Relaxed structures from a DFT study of these cases:
- the reaction O-H* + RuCp2 → O-Ru(C5H5)* + CpH (RuCp2 = bis(cyclopentadienyl)ruthenium) on amorphous SiO2 with 4.1 OH per nm²
- bis(cyclopentadienyl)ruthenium adsorbed on amorphous SiO2 with 4.1 OH per nm²

They can include metastable forms and reference structures, such as a clean host or a free molecule. Learned potentials proposed many of the starting structures, and made any amorphous part.

A slab (C5H16O60RuSi29), relaxed in r2SCAN+rVV10 with the first 34 atoms held:
111
Lattice="12.0481 0 0 -0.1842 12.0409 0 0 0 30" pbc="T T F"
H 6.495 8.504 6
H 1.397 2.37 6.221
H 5.891 4.253 6.189
H 11.44 11.547 6.236
O 0.269 11.59 6.618
O 0.771 2.226 6.933
O 8.161 3.645 7.092
H 10.634 4.226 7.212
Si 6.606 3.958 7.436
Si 6.571 8.685 7.449
Si 0.771 0.764 7.654
O 7.192 10.182 7.744
H 2.94 4.14 7.884
Si 9.444 3.98 8.027
O 5.941 2.668 8.148
O 7.549 7.546 8.092
O 5.076 8.57 8.086
O 2.237 0.405 8.21
O 6.488 5.182 8.481
O 9.145 0.083 8.704
O 11.695 0.874 8.784
O 9.067 5.368 8.81
O 3.884 10.753 8.875
O 9.703 2.679 8.951
Si 7.654 6.183 8.968
Si 7.948 10.878 9
Si 3.326 0.06 9.346
Si 10.2 1.178 9.301
Si 4.285 9.267 9.312
O 8.806 9.659 9.647
O 2.968 8.441 9.835
O 6.863 11.426 10.101
O 5.329 9.28 10.562
O 2.308 11.819 10.685
Si 3.019 4.295 9.33
O 3.022 5.892 9.46
O 4.469 1.165 9.66
Si 5.366 2.513 9.664
O 4.387 3.746 9.992
O 1.812 3.596 10.159
O 7.337 6.406 10.546
Si 2.847 7.02 10.57
O 6.544 2.621 10.779
O 10.374 1.1 10.9
Si 9.189 9.478 11.221
O 1.4 6.779 11.266
O 10.672 10.006 11.514
O 11.743 3.28 11.564
O 4.124 7.033 11.586
O 9.059 3.193 11.747
Si 1.309 3.314 11.675
O 9.005 7.962 11.721
Si 7.11 11.503 11.706
Si 10.461 2.368 11.912
Si 4.96 8.405 11.91
O 8.004 0.866 11.994
Si 7.631 2.433 11.97
Si 7.662 7.083 11.974
Si 2.01 0.283 12.14
O 8.157 10.352 12.104
O 1.963 1.918 12.223
O 0.333 11.789 12.367
O 6.403 7.99 12.479
O 1.707 4.577 12.648
Si 1.174 6.123 12.739
O 5.865 11.394 12.737
Si 11.426 10.583 12.82
O 3.987 9.269 12.859
O 7.938 6.089 13.217
O 11.713 6.139 13.346
O 2.76 11.624 13.269
O 10.706 1.839 13.411
O 0.227 9.325 13.377
O 7.127 2.763 13.461
H 4.636 5.375 13.723
O 1.964 7.181 13.699
O 10.383 11.24 13.892
Si 3.373 10.283 13.962
H 4.215 2.794 14.427
Si 1.168 8.45 14.372
Si 5.929 11.383 14.392
Si 10.277 0.704 14.477
C 4.465 5.015 14.728
O 8.707 0.926 14.774
Si 8.175 6.574 14.769
H 8.032 10.749 14.772
Si 7.391 1.924 14.865
Si 11.243 6.522 14.88
O 9.726 7.025 14.875
O 2.294 9.487 14.883
O 7.138 10.413 14.902
O 4.569 10.724 14.937
O 6.178 0.84 14.958
H 7.197 8.647 15.049
C 4.239 3.638 15.101
O 7.176 7.703 15.285
O 0.161 7.732 15.426
O 11.163 0.821 15.826
H 8.384 4.484 15.805
O 11.306 5.218 15.842
O 7.892 5.335 15.802
C 4.432 5.814 15.913
Ru 5.985 4.352 16.001
H 0.113 4.831 16.039
H 4.615 6.876 15.967
O 7.502 2.93 16.073
H 10.885 1.461 16.483
C 4.095 3.585 16.52
C 4.244 4.93 17.019
H 3.944 2.695 17.112
H 4.237 5.218 18.06
